Relaxed point defects in Ag3Sn (Pmmn)

Each is one defect in a periodic cell, named by the atoms that it adds and removes. Nearby atoms may have rearranged, and its site needn't be the most stable one. Unless it was free, the lattice is the bulk crystal's, which may come from another functional.

One interstitial Ne atom (Ag48NeSn16), relaxed in r2SCAN with the lattice free:
65
Lattice="9.5914 -6.1163 -0.0078 -19.1828 -0.0001 0.0155 9.6011 0.0001 -10.5498" pbc="T T T"
Ag 1.153 -4.574 -9.584
Ag 6.001 -4.573 -9.641
Ag 10.802 -4.573 -9.607
Ag 15.626 -4.573 -9.603
Sn -3.623 -1.483 -9.583
Sn 1.233 -1.491 -9.641
Sn 5.968 -1.548 -9.591
Sn 10.824 -1.54 -9.648
Ag 3.599 -6.064 -8.768
Ag 3.599 -3.083 -8.768
Ag -5.965 -3.029 -8.757
Ag -1.205 -2.93 -8.847
Ag -10.796 -0.101 -8.84
Ag 3.626 -0.001 -8.765
Ag 8.395 -6.057 -8.745
Ag 8.395 -3.091 -8.745
Ag 1.261 -2.995 -7.053
Ag 6.009 -6.108 -7.024
Ag 15.602 -6.081 -6.986
Ag -3.581 -3.066 -6.97
Ag 6.009 -3.039 -7.024
Ag 10.749 -3.013 -7.038
Ag -8.331 -0.035 -7.045
Ag 1.158 -0.017 -7.03
Sn -1.067 -4.574 -6.678
Sn -6.112 -4.573 -6.347
Sn 3.621 -4.574 -6.175
Sn 8.394 -4.574 -6.206
Ag -5.959 -1.525 -6.183
Ag 3.633 -1.505 -6.191
Ag -1.211 -1.577 -6.126
Ag -10.802 -1.454 -6.119
Ag 1.206 -4.574 -4.38
Ag 5.98 -4.574 -4.395
Sn -8.349 -1.488 -4.423
Sn 1.242 -1.543 -4.431
Ag -4.328 -4.574 -4.318
Ag 10.923 -4.574 -4.323
Sn -3.594 -1.556 -4.335
Sn 5.997 -1.475 -4.342
Ne -1.884 -4.573 -4.137
Ag 8.409 -5.948 -3.585
Ag -10.774 -3.199 -3.57
Ag 3.64 -6.043 -3.495
Ag 3.64 -3.104 -3.495
Ag -6.13 -2.805 -3.305
Ag -15.722 -0.226 -3.296
Ag -1.024 -2.499 -3.164
Ag -10.616 -0.532 -3.156
Ag -3.6 -6.096 -1.77
Ag 6.025 -6.107 -1.793
Ag -3.6 -3.051 -1.77
Ag 6.025 -3.04 -1.793
Ag 1.298 -6.064 -1.741
Ag 1.299 -3.083 -1.741
Ag -8.475 -3.018 -1.704
Ag 1.116 -0.013 -1.711
Sn -10.808 -4.574 -0.91
Sn -6.017 -4.574 -0.914
Sn -1.189 -4.574 -0.913
Sn 3.649 -4.574 -0.858
Ag -15.556 -1.564 -0.801
Ag -5.964 -1.467 -0.809
Ag -10.843 -1.547 -0.691
Ag -1.252 -1.484 -0.699
